Relaxed surfaces of Y3CaInZnSe8 (Pmc21)

Miller indices refer to the conventional cell with roughly a = 8.3 Å, b = 6.7 Å, c = 14.2 Å. A slab's termination, or an adsorbate's site, needn't be the most stable one. Unless it was free, the lattice is the bulk crystal's, which may come from another functional.

A (111) slab (6 Ca, 6 In, 48 Se, 18 Y and 6 Zn atoms), relaxed in r2SCAN+rVV10 with the first 36 atoms held:
84
Lattice="10.6529 0 0 4.2148 15.095 0 0 0 30.0371" pbc="T T F"
Zn 4.687 0.906 11.882
Se 12.916 13.088 12.539
Se 6.873 1.792 12.609
Se 5.352 5.669 12.758
Zn 5.966 8.1 12.844
Se 3.78 9.246 12.864
Y 2.717 6.648 13.184
Y 4.811 14.19 13.199
Se 1.648 3.957 13.48
In 9.978 5.113 13.476
Se 10.699 7.624 13.45
Se 9.005 11.459 13.602
Se 3.156 0.256 13.659
In 11.328 12.338 14.354
Se 6.79 8.405 15.15
Se 10.301 0.835 15.212
Se 8.39 4.508 15.345
Se 5.301 12.296 15.262
Ca 7.54 1.721 15.44
Y 5.842 5.775 15.556
Ca 9.551 9.228 15.551
Y 4.283 9.651 15.629
Y 7.936 13.317 15.572
Y 2.155 2.094 15.654
Se 4.884 3.053 15.938
Se 3.282 6.958 15.958
Se 12.207 10.565 16.034
Se 10.607 14.234 16.001
Zn 4.687 14.203 16.771
Se 8.701 11.29 17.428
Se 6.873 15.089 17.498
Se 1.137 3.871 17.647
Zn 12.404 6.302 17.733
Se 10.218 7.448 17.753
Y 9.155 4.85 18.073
Y 11.249 12.392 18.088
Se 2.145 0.35 7.505
Se 9.493 7.512 7.884
Se 7.964 11.157 7.988
Se 4.218 9.427 8.337
Zn 9.883 9.816 8.321
Y 6.936 8.571 8.406
Y 4.553 0.895 8.623
Se 5.992 5.817 8.609
Se 7.11 1.977 8.68
Se 13.345 13.324 8.679
In 3.953 7.121 9.231
In 4.995 14.289 9.281
Se 1.937 6.229 10.411
Se 11.039 10.249 10.373
Se 9.509 14.09 10.429
Y 7.998 0.024 10.532
Se 3.809 2.739 10.479
Ca 3.225 11.143 10.524
Ca 1.066 3.445 10.643
Y 10.068 7.594 10.623
Y 6.441 3.813 10.692
Y 8.443 11.492 10.749
Se 9.146 4.859 11.027
Se 7.504 8.781 11.116
Se 5.82 12.506 11.1
Se 10.598 0.953 11.162
Se 6.455 5.715 18.327
Se 7.988 2.203 18.398
In 5.557 3.215 18.453
Se 13.808 13.603 18.507
Se 4.846 9.901 18.565
In 7.258 10.672 19.479
Se 2.595 6.648 20.112
Ca 5.366 7.547 20.062
Se 10.309 14.27 20.081
Ca 3.115 0.059 20.305
Y 1.612 3.902 20.341
Se 11.898 10.509 20.259
Y 8.832 0.388 20.414
Y 10.595 7.793 20.37
Se 4.223 2.772 20.55
Y 3.9 11.824 20.458
Se 9.813 5.184 20.817
Se 7.938 8.643 20.908
Se 0.637 1.408 21.038
Se 6.487 12.487 21.129
Zn 11.445 12.621 21.342
Se 13.361 13.469 22.407

A (110) slab (4 Ca, 4 In, 32 Se, 12 Y and 4 Zn atoms), relaxed in r2SCAN+rVV10 with the first 22 atoms held:
56
Lattice="10.6529 0 0 0 14.1677 0 0 0 28.0511" pbc="T T F"
Ca 1.102 3.248 12.664
Y 6.369 3.673 12.737
Se 9.099 4.671 12.672
Se 3.863 2.338 12.757
Se 9.005 11.754 12.788
Se 3.78 9.422 12.859
Zn 5.966 8.339 13.236
In 0.675 12.838 13.191
Y 7.936 0.01 13.995
Se 5.352 6.028 13.994
Se 0.046 8.102 13.969
Se 10.607 1.019 14.082
Y 2.717 7.094 14.056
Se 5.301 13.112 14.057
Zn 4.687 1.255 14.816
In 9.978 5.755 14.86
Se 6.873 2.338 15.192
Se 1.648 4.671 15.263
Se 6.79 9.422 15.294
Y 4.283 10.756 15.315
Ca 9.551 10.332 15.387
Se 1.554 11.754 15.379
Se 7.936 9.639 7.672
Zn 9.85 8.486 8.439
Se 4.212 8.22 8.593
Se 9.482 6.158 8.768
Y 6.915 7.295 8.865
Se 5.94 4.825 10.042
Se 5.732 11.987 9.978
In 3.917 6.297 10.145
Se 0.314 9.639 10.188
Y 8.183 10.805 10.219
Ca 3.248 10.525 10.277
Se 2.169 13.105 11.136
Y 10.062 7.141 11.34
Se 7.467 8.369 11.367
Se 1.916 5.776 11.541
Y 4.832 14.084 11.54
Se 7.302 1.254 11.576
Y 5.821 7 16.511
Se 3.351 8.338 16.475
Se 8.737 12.859 16.51
Y 0.591 0.057 16.711
Se 3.186 1.285 16.684
Se 8.484 6.021 16.915
Ca 7.405 3.441 17.775
Y 2.47 3.721 17.832
Se 10.338 2.555 17.863
In 6.736 13.381 17.907
Se 4.713 11.909 18.009
Se 4.921 4.903 18.073
Y 3.738 0.212 19.186
Se 1.171 13.242 19.283
Se 6.441 1.136 19.458
Zn 0.803 1.402 19.612
Se 2.717 2.555 20.379

A (111) slab (6 Ca, 6 In, 48 Se, 18 Y and 6 Zn atoms), relaxed in r2SCAN+rVV10 with the first 35 atoms held:
84
Lattice="10.6529 0 0 4.2148 15.095 0 0 0 29.8184" pbc="T T F"
Se 6.478 14.885 12.32
Se 11.088 3.59 12.39
Se 9.567 7.467 12.539
Zn 10.181 9.897 12.625
Se 7.995 11.043 12.645
Y 4.811 0.892 12.98
Y 6.932 8.446 12.965
Se 4.261 9.422 13.231
Se 5.863 5.754 13.262
In 3.539 6.911 13.258
Se 7.371 2.053 13.441
Se 13.22 13.257 13.383
In 4.89 14.135 14.136
Se 11.005 10.203 14.931
Se 3.863 2.632 14.994
Se 9.516 14.094 15.043
Se 1.952 6.306 15.126
Ca 1.102 3.519 15.221
Y 10.056 7.573 15.338
Ca 3.113 11.025 15.332
Y 7.936 0.02 15.353
Y 6.369 3.892 15.435
Y 8.498 11.448 15.41
Se 9.099 4.851 15.719
Se 7.497 8.756 15.739
Se 10.607 0.936 15.782
Se 5.769 12.363 15.815
Zn 4.687 0.906 16.552
Se 12.916 13.088 17.21
Se 6.873 1.792 17.279
Se 5.352 5.669 17.428
Zn 5.966 8.1 17.514
Se 3.78 9.246 17.534
Y 2.717 6.648 17.854
Y 4.811 14.19 17.869
Se 3.062 9.346 7.651
Se 12.178 12.987 7.78
Se 8.442 11.221 8.104
Zn 3.455 11.65 8.12
Y 11.159 10.377 8.193
Se 11.124 3.634 8.433
Se 10.21 7.612 8.406
Se 2.985 0.137 8.452
Y 8.674 2.445 8.586
In 5.45 1.119 8.98
In 8.176 8.93 9.034
Se 7.955 4.43 10.24
Se 6.155 8.011 10.187
Se 4.622 12.057 10.157
Y 1.689 1.77 10.259
Ca 7.513 13.014 10.276
Se 9.608 0.733 10.393
Y 3.648 9.405 10.397
Ca 5.222 5.262 10.515
Y 10.591 5.564 10.457
Y 12.618 13.273 10.577
Se 2.655 6.671 10.813
Se 11.729 10.547 10.894
Se 4.189 2.765 10.974
Se 10.071 14.259 11.009
Zn 8.96 2.712 11.806
Se 10.698 7.563 18.106
Se 1.574 3.995 18.206
In 9.817 5.055 18.231
Se 8.961 11.75 18.234
Se 3.234 0.107 18.351
In 11.262 12.736 19.086
Ca 9.404 9.389 19.783
Se 10.357 0.975 19.862
Se 6.743 8.417 19.891
Y 2.477 2.048 20.147
Ca 7.416 1.997 20.051
Y 5.772 5.675 20.14
Y 4.265 9.565 20.146
Se 5.357 12.266 20.086
Se 8.439 4.706 20.322
Y 8.183 13.342 20.497
Se 3.33 7.041 20.616
Se 11.84 10.732 20.709
Se 4.868 3.207 20.846
Se 10.652 14.531 20.765
Zn 5.016 14.406 21.149
Se 9.839 11.088 22.009
Se 2.721 0.101 22.233

A (011) slab (4 Ca, 4 In, 32 Se, 12 Y and 4 Zn atoms), relaxed in r2SCAN+rVV10 with the first 19 atoms held:
56
Lattice="8.2815 0 0 0 15.6724 0 0 0 27.3805" pbc="T T F"
Se 4.141 13.268 11.803
Y 4.141 2.596 12.289
Y 4.141 10.447 12.258
In 0 4.743 12.62
Se 0 7.356 12.587
Se 4.141 7.584 12.665
Se 2.205 0.709 13.158
Se 6.077 0.709 13.158
In 0 12.065 13.707
Zn 4.141 14.94 13.673
Se 2.059 10.594 14.282
Se 6.222 10.594 14.282
Se 4.141 4.035 14.758
Se 0 3.734 14.935
Zn 4.141 6.541 14.864
Ca 0 0.82 15.052
Ca 0 8.591 15.19
Se 0 13.697 15.748
Se 4.141 13.902 15.875
In 0 14.719 7.901
Se 2.109 13.441 8.161
Se 6.172 13.441 8.161
Se 4.141 6.862 8.684
Se 0 6.613 8.766
Ca 0 3.867 9.206
Zn 4.141 9.153 9.176
Ca 0 11.58 9.216
Se 0 0.993 9.576
Se 4.141 1.144 9.852
Se 2.169 9.964 10.254
Se 6.113 9.964 10.254
Y 2.054 7.096 10.58
Y 6.228 7.096 10.58
Y 2.204 15.016 10.662
Y 6.078 15.016 10.662
Se 2.071 4.239 11.139
Se 6.211 4.239 11.139
Se 0 13.312 11.503
Se 2.158 7.063 16.253
Se 6.123 7.063 16.253
Y 2.163 4.307 16.788
Y 6.118 4.307 16.788
Y 1.982 11.977 16.845
Y 6.3 11.977 16.845
Se 2.105 1.403 17.271
Se 6.177 1.403 17.271
Se 0 10.261 17.618
Y 4.141 7.553 17.981
Se 4.141 10.351 18.027
Y 4.141 15.2 18.205
In 0 2.055 18.505
Se 4.141 4.911 18.715
Se 0 4.547 18.761
Se 2.146 13.574 19.264
Se 6.135 13.574 19.264
Zn 4.141 12.334 19.398

A (010) slab (4 Ca, 4 In, 32 Se, 12 Y and 4 Zn atoms), relaxed in r2SCAN+rVV10:
56
Lattice="8.2815 0 0 0 14.1677 0 0 0 30.734" pbc="T T F"
Zn 4.141 8.331 8.154
Se 4.141 6.005 8.569
Se 0 5.697 8.787
Se 2.161 9.506 8.801
Se 6.121 9.506 8.801
Y 2.029 6.986 10.145
Y 6.253 6.986 10.145
Ca 0 3.544 10.501
Y 4.141 10.372 10.512
In 0 12.645 11.108
Se 0 0.943 11.783
Se 0 8.19 11.889
Se 4.141 8.065 11.955
Se 4.141 1.354 12.102
Se 2.039 4.749 12.079
Se 6.243 4.749 12.079
Se 2.136 11.776 12.097
Se 6.145 11.776 12.097
In 0 5.968 13.18
Y 2.182 0.153 13.646
Y 6.099 0.153 13.646
Y 4.141 3.67 13.719
Ca 0 10.311 13.805
Zn 4.141 8.24 14.355
Se 0 13.008 15.012
Se 4.141 13.071 15.252
Se 2.216 2.353 15.354
Se 6.066 2.353 15.354
Se 2.216 9.437 15.38
Se 6.066 9.437 15.38
Se 4.141 5.988 15.482
Se 0 5.924 15.722
Zn 4.141 1.156 16.379
Ca 0 3.227 16.929
Y 4.141 10.753 17.015
Y 2.182 7.237 17.088
Y 6.099 7.237 17.088
In 0 13.052 17.554
Se 2.136 4.692 18.637
Se 6.145 4.692 18.637
Se 4.141 8.438 18.632
Se 2.039 11.832 18.655
Se 6.243 11.832 18.655
Se 4.141 0.981 18.779
Se 0 1.106 18.845
Se 0 8.027 18.951
In 0 5.561 19.626
Y 4.141 3.288 20.222
Ca 0 10.627 20.233
Y 2.029 14.07 20.589
Y 6.253 14.07 20.589
Se 2.161 2.423 21.933
Se 6.121 2.423 21.933
Se 0 12.781 21.947
Se 4.141 13.088 22.165
Zn 4.141 1.247 22.58
